Relaxed structures from a DFT study of Ti(CH3) adsorbed on Si-terminated TiSi(210) (axes b < c < a)

They can include metastable forms and reference structures, such as a clean host or a free molecule. Learned potentials proposed many of the starting structures, and made any amorphous part.

A slab (CH3Si32Ti33, net moment 0.4 μB), relaxed in rev-vdW-DF2 with the first 36 atoms held:
69
Lattice="10.9641 0 0 -4.5495 8.8918 0 0 0 25" pbc="T T F"
Si -0.157 1.901 6
Si 4.657 3.206 6
Si -2.432 6.347 6
Si 2.382 7.652 6
Ti 2.087 3.151 6.142
Ti 6.984 4.295 6.142
Ti -0.188 7.597 6.142
Ti 4.709 8.741 6.142
Ti 1.447 0.019 6.636
Ti 6.344 1.162 6.636
Ti -0.828 4.465 6.636
Ti 4.069 5.608 6.636
Si 3.774 1.107 6.778
Si 8.588 2.413 6.778
Si 1.499 5.553 6.778
Si 6.313 6.859 6.778
Si 8.401 0.67 8.426
Si 2.251 1.975 8.426
Si 6.126 5.116 8.426
Si -0.024 6.421 8.426
Ti -0.319 1.92 8.568
Ti 4.578 3.064 8.568
Ti -2.594 6.366 8.568
Ti 2.303 7.51 8.568
Ti 7.73 3.234 9.062
Ti 1.663 4.377 9.062
Ti 5.455 7.68 9.062
Ti -0.612 8.823 9.062
Si 6.182 1.181 9.204
Si -0.907 4.322 9.204
Si 3.907 5.627 9.204
Si -3.182 8.768 9.204
Si -0.155 0.744 10.852
Si 3.72 3.885 10.852
Si -2.43 5.19 10.852
Si 1.445 8.331 10.852
Ti 8.233 0.693 11.047
Ti 2.201 1.798 10.983
Ti 5.95 5.138 11.044
Ti -0.125 6.292 11.037
Ti 5.324 1.99 11.515
Ti -0.771 3.152 11.506
Ti 3.049 6.459 11.521
Ti -3.015 7.59 11.505
Si 7.617 3.132 11.636
Si 1.508 4.395 11.552
Si 5.348 7.577 11.625
Si -0.753 8.8 11.691
Si 1.247 2.661 13.141
Ti -0.214 0.588 13.383
Ti 3.525 3.857 13.377
Ti -2.462 5.048 13.369
Ti 1.339 8.343 13.367
Si 6.175 3.905 13.522
Si 3.904 8.349 13.538
Si -0.948 7.162 13.559
Ti 0.684 5.202 13.743
Ti 7.885 1.907 13.783
Ti 5.589 6.342 13.769
Ti 2.884 0.9 13.926
Si 5.277 1.808 14.176
Si 2.957 6.241 14.228
Si -3.204 7.578 14.168
Si -0.843 3.157 14.321
Ti 1.666 3.015 15.455
H 3.082 0.334 16.217
C 2.504 1.279 16.275
H 1.566 1.033 16.823
H 3.127 1.966 16.902

A slab (CH3Si32Ti33, net moment 0.5 μB), relaxed in rev-vdW-DF2 with the first 36 atoms held:
69
Lattice="10.9641 0 0 -4.5495 8.8918 0 0 0 25" pbc="T T F"
Si -0.157 1.901 6
Si 4.657 3.206 6
Si -2.432 6.347 6
Si 2.382 7.652 6
Ti 2.087 3.151 6.142
Ti 6.984 4.295 6.142
Ti -0.188 7.597 6.142
Ti 4.709 8.741 6.142
Ti 1.447 0.019 6.636
Ti 6.344 1.162 6.636
Ti -0.828 4.465 6.636
Ti 4.069 5.608 6.636
Si 3.774 1.107 6.778
Si 8.588 2.413 6.778
Si 1.499 5.553 6.778
Si 6.313 6.859 6.778
Si 8.401 0.67 8.426
Si 2.251 1.975 8.426
Si 6.126 5.116 8.426
Si -0.024 6.421 8.426
Ti -0.319 1.92 8.568
Ti 4.578 3.064 8.568
Ti -2.594 6.366 8.568
Ti 2.303 7.51 8.568
Ti 7.73 3.234 9.062
Ti 1.663 4.377 9.062
Ti 5.455 7.68 9.062
Ti -0.612 8.823 9.062
Si 6.182 1.181 9.204
Si -0.907 4.322 9.204
Si 3.907 5.627 9.204
Si -3.182 8.768 9.204
Si -0.155 0.744 10.852
Si 3.72 3.885 10.852
Si -2.43 5.19 10.852
Si 1.445 8.331 10.852
Ti 8.229 0.731 10.983
Ti 2.168 1.818 11.046
Ti 5.963 5.107 11.036
Ti -0.101 6.27 11.047
Ti 5.325 2.001 11.508
Ti -0.752 3.15 11.51
Ti 3.034 6.419 11.507
Ti -3.01 7.583 11.52
Si 1.515 4.341 11.635
Si 5.378 7.542 11.55
Si -0.758 8.793 11.627
Si 7.63 3.129 11.689
Si 3.821 8.342 13.143
Ti -0.294 0.603 13.375
Ti 3.586 3.942 13.369
Ti -2.487 5.098 13.367
Ti 1.284 8.372 13.384
Si 1.298 2.722 13.523
Si -0.978 7.172 13.539
Si 6.186 3.927 13.554
Ti 5.55 6.394 13.739
Ti 2.929 0.819 13.773
Ti 0.678 5.276 13.783
Ti 7.901 1.808 13.922
Si 5.2 1.858 14.171
Si -0.93 3.223 14.171
Si -3.245 7.638 14.23
Si 2.999 6.36 14.319
Ti 4.366 8.477 15.455
H 7.566 2.3 16.222
C 7.995 1.279 16.274
H 7.253 0.66 16.829
H 8.924 1.382 16.892

A slab (CH3Si32Ti33, net moment 1 μB), relaxed in rev-vdW-DF2 with the first 36 atoms held:
69
Lattice="10.9641 0 0 -4.5495 8.8918 0 0 0 25" pbc="T T F"
Si -0.157 1.901 6
Si 4.657 3.206 6
Si -2.432 6.347 6
Si 2.382 7.652 6
Ti 2.087 3.151 6.142
Ti 6.984 4.295 6.142
Ti -0.188 7.597 6.142
Ti 4.709 8.741 6.142
Ti 1.447 0.019 6.636
Ti 6.344 1.162 6.636
Ti -0.828 4.465 6.636
Ti 4.069 5.608 6.636
Si 3.774 1.107 6.778
Si 8.588 2.413 6.778
Si 1.499 5.553 6.778
Si 6.313 6.859 6.778
Si 8.401 0.67 8.426
Si 2.251 1.975 8.426
Si 6.126 5.116 8.426
Si -0.024 6.421 8.426
Ti -0.319 1.92 8.568
Ti 4.578 3.064 8.568
Ti -2.594 6.366 8.568
Ti 2.303 7.51 8.568
Ti 7.73 3.234 9.062
Ti 1.663 4.377 9.062
Ti 5.455 7.68 9.062
Ti -0.612 8.823 9.062
Si 6.182 1.181 9.204
Si -0.907 4.322 9.204
Si 3.907 5.627 9.204
Si -3.182 8.768 9.204
Si -0.155 0.744 10.852
Si 3.72 3.885 10.852
Si -2.43 5.19 10.852
Si 1.445 8.331 10.852
Ti 8.23 0.695 11.03
Ti 2.168 1.819 11.034
Ti 5.958 5.135 11.042
Ti -0.109 6.276 11.059
Ti 5.331 2.006 11.512
Ti -0.733 3.149 11.54
Ti 3.039 6.444 11.508
Ti -3.018 7.59 11.534
Si 7.639 3.137 11.635
Si 1.525 4.361 11.621
Si 5.344 7.561 11.612
Si -0.761 8.809 11.674
Ti -0.246 0.612 13.258
Si 1.335 2.697 13.438
Ti 3.612 3.908 13.351
Ti -2.452 5.06 13.379
Ti 1.329 8.348 13.356
Si 6.207 3.938 13.524
Si 3.884 8.35 13.494
Si -0.95 7.172 13.554
Ti 7.9 1.9 13.778
Ti 0.676 5.257 13.781
Ti 5.598 6.372 13.785
Ti 2.97 0.834 13.968
Si 5.314 1.848 14.167
Si 2.971 6.27 14.198
Si -3.219 7.645 14.248
Si -0.869 3.135 14.304
Ti 0.734 1.109 15.495
H 3.72 0.602 16.166
C 2.7 1.003 16.346
H 2.837 1.968 16.869
H 2.242 0.267 17.051

A slab (CH3Si32Ti33, net moment 0.6 μB), relaxed in rev-vdW-DF2 with the first 36 atoms held:
69
Lattice="10.9641 0 0 -4.5495 8.8918 0 0 0 25" pbc="T T F"
Si -0.157 1.901 6
Si 4.657 3.206 6
Si -2.432 6.347 6
Si 2.382 7.652 6
Ti 2.087 3.151 6.142
Ti 6.984 4.295 6.142
Ti -0.188 7.597 6.142
Ti 4.709 8.741 6.142
Ti 1.447 0.019 6.636
Ti 6.344 1.162 6.636
Ti -0.828 4.465 6.636
Ti 4.069 5.608 6.636
Si 3.774 1.107 6.778
Si 8.588 2.413 6.778
Si 1.499 5.553 6.778
Si 6.313 6.859 6.778
Si 8.401 0.67 8.426
Si 2.251 1.975 8.426
Si 6.126 5.116 8.426
Si -0.024 6.421 8.426
Ti -0.319 1.92 8.568
Ti 4.578 3.064 8.568
Ti -2.594 6.366 8.568
Ti 2.303 7.51 8.568
Ti 7.73 3.234 9.062
Ti 1.663 4.377 9.062
Ti 5.455 7.68 9.062
Ti -0.612 8.823 9.062
Si 6.182 1.181 9.204
Si -0.907 4.322 9.204
Si 3.907 5.627 9.204
Si -3.182 8.768 9.204
Si -0.155 0.744 10.852
Si 3.72 3.885 10.852
Si -2.43 5.19 10.852
Si 1.445 8.331 10.852
Ti 8.234 0.68 11.021
Ti 2.166 1.827 11.044
Ti -0.103 6.275 11.041
Ti 5.954 5.136 11.051
Ti 5.327 2.002 11.51
Ti -0.744 3.14 11.521
Ti 3.042 6.449 11.512
Ti -3.028 7.596 11.522
Si 7.632 3.118 11.64
Si 1.516 4.354 11.63
Si 5.35 7.578 11.645
Si -0.757 8.8 11.628
Ti -2.509 5.13 13.281
Ti -0.201 0.636 13.361
Ti 3.587 3.933 13.36
Ti 1.317 8.369 13.351
Si 1.311 2.748 13.537
Si 6.164 3.929 13.501
Si -0.96 7.201 13.535
Si 3.909 8.369 13.52
Ti 2.913 0.833 13.769
Ti 0.661 5.29 13.774
Ti 5.62 6.345 13.803
Ti 7.843 1.919 13.908
Si 5.188 1.836 14.159
Si -0.953 3.222 14.179
Si 2.967 6.298 14.199
Si -3.204 7.64 14.23
Ti 7.894 4.026 15.498
H 7.79 1.002 15.964
C 7.711 2.06 16.32
H 6.772 2.1 16.904
H 8.579 2.195 17.003

A slab (CH3Si32Ti33), relaxed in rev-vdW-DF2 with the first 36 atoms held:
69
Lattice="10.9641 0 0 -4.5495 8.8918 0 0 0 25" pbc="T T F"
Si -0.157 1.901 6
Si 4.657 3.206 6
Si -2.432 6.347 6
Si 2.382 7.652 6
Ti 2.087 3.151 6.142
Ti 6.984 4.295 6.142
Ti -0.188 7.597 6.142
Ti 4.709 8.741 6.142
Ti 1.447 0.019 6.636
Ti 6.344 1.162 6.636
Ti -0.828 4.465 6.636
Ti 4.069 5.608 6.636
Si 3.774 1.107 6.778
Si 8.588 2.413 6.778
Si 1.499 5.553 6.778
Si 6.313 6.859 6.778
Si 8.401 0.67 8.426
Si 2.251 1.975 8.426
Si 6.126 5.116 8.426
Si -0.024 6.421 8.426
Ti -0.319 1.92 8.568
Ti 4.578 3.064 8.568
Ti -2.594 6.366 8.568
Ti 2.303 7.51 8.568
Ti 7.73 3.234 9.062
Ti 1.663 4.377 9.062
Ti 5.455 7.68 9.062
Ti -0.612 8.823 9.062
Si 6.182 1.181 9.204
Si -0.907 4.322 9.204
Si 3.907 5.627 9.204
Si -3.182 8.768 9.204
Si -0.155 0.744 10.852
Si 3.72 3.885 10.852
Si -2.43 5.19 10.852
Si 1.445 8.331 10.852
Ti 8.229 0.695 11.042
Ti 2.197 1.806 10.99
Ti 5.952 5.141 11.044
Ti -0.126 6.29 11.016
Ti 5.319 1.99 11.519
Ti -0.764 3.155 11.502
Ti 3.05 6.462 11.51
Ti -3.017 7.581 11.51
Si 7.612 3.134 11.635
Si 1.504 4.406 11.597
Si 5.354 7.578 11.62
Si -0.75 8.79 11.656
Si 1.259 2.651 13.18
Ti -0.199 0.589 13.377
Ti 3.524 3.858 13.396
Ti -2.475 5.05 13.368
Ti 1.34 8.361 13.359
Si 6.163 3.907 13.529
Si -0.937 7.146 13.541
Si 3.919 8.364 13.516
Ti 2.911 0.862 13.784
Ti 7.847 1.895 13.775
Ti 5.613 6.358 13.767
Ti 0.716 5.186 13.896
Si 5.238 1.813 14.207
Si -0.894 3.119 14.241
Si 3.008 6.276 14.174
Si -3.175 7.614 14.207
Ti 1.467 3.187 15.518
H 0.379 5.994 16.158
C 0.841 5.004 16.34
H 1.775 5.194 16.912
H 0.119 4.44 16.979
